Relaxed structures from a DFT study of gaseous CuCp(SMe2); name: (cyclopentadienyl)(dimethyl sulfide)copper

They can include metastable forms and fragments. An ion may have rearranged or come apart. Learned potentials proposed many of the starting structures.

The neutral form of CuCp(SMe2) (7 C, 1 Cu, 11 H and 1 S atoms, singlet), relaxed in ωB97X-D3(BJ):
20
pbc="F F F"
Cu 0.634 -0.389 -0.366
C 1.768 0.973 1.032
C 2.623 0.376 0.057
C 2.201 0.83 -1.232
C 1.089 1.706 -1.045
C 0.828 1.796 0.351
H 1.844 0.842 2.112
H 3.477 -0.271 0.26
H 2.678 0.592 -2.184
H 0.554 2.237 -1.834
H 0.047 2.398 0.819
C -1.535 -1.674 1.451
S -1.044 -1.756 -0.278
C -2.383 -0.806 -1.014
H -0.763 -2.198 2.031
H -1.585 -0.628 1.783
H -2.503 -2.175 1.593
H -2.181 -0.745 -2.092
H -2.405 0.209 -0.595
H -3.343 -1.316 -0.85

The cation of CuCp(SMe2) (7 C, 1 Cu, 11 H and 1 S atoms, charge +1, doublet), relaxed in ωB97X-D3(BJ):
20
pbc="F F F"
Cu 0.62 -0.296 -0.289
C 2.095 0.847 0.952
C 2.72 0.375 -0.216
C 2.082 1.011 -1.38
C 1.076 1.841 -0.915
C 1.063 1.743 0.543
H 2.36 0.595 1.979
H 3.559 -0.321 -0.262
H 2.375 0.857 -2.419
H 0.422 2.477 -1.513
H 0.39 2.291 1.207
C -1.648 -1.736 1.498
S -1.113 -1.662 -0.217
C -2.486 -0.799 -0.995
H -0.844 -2.215 2.072
H -1.848 -0.733 1.895
H -2.551 -2.358 1.556
H -2.23 -0.664 -2.054
H -2.661 0.176 -0.522
H -3.383 -1.428 -0.919

The anion of CuCp(SMe2) (7 C, 1 Cu, 11 H and 1 S atoms, charge -1, doublet), relaxed in ωB97X-D3(BJ):
20
pbc="F F F"
Cu 0.679 -0.965 -0.377
C 1.526 1.033 1.157
C 2.331 0.133 0.399
C 2.194 0.495 -0.987
C 1.323 1.618 -1.054
C 0.92 1.943 0.26
H 1.408 1.021 2.244
H 3.031 -0.601 0.806
H 2.762 0.071 -1.819
H 1.001 2.119 -1.97
H 0.215 2.733 0.533
C -1.681 -2.355 1.106
S -0.888 -2.467 -0.528
C -2.359 0.624 -1.032
H -0.967 -2.552 1.921
H -2.124 -1.361 1.275
H -2.489 -3.103 1.173
H -2.077 0.681 -2.085
H -1.655 0.998 -0.285
H -3.151 -0.067 -0.737
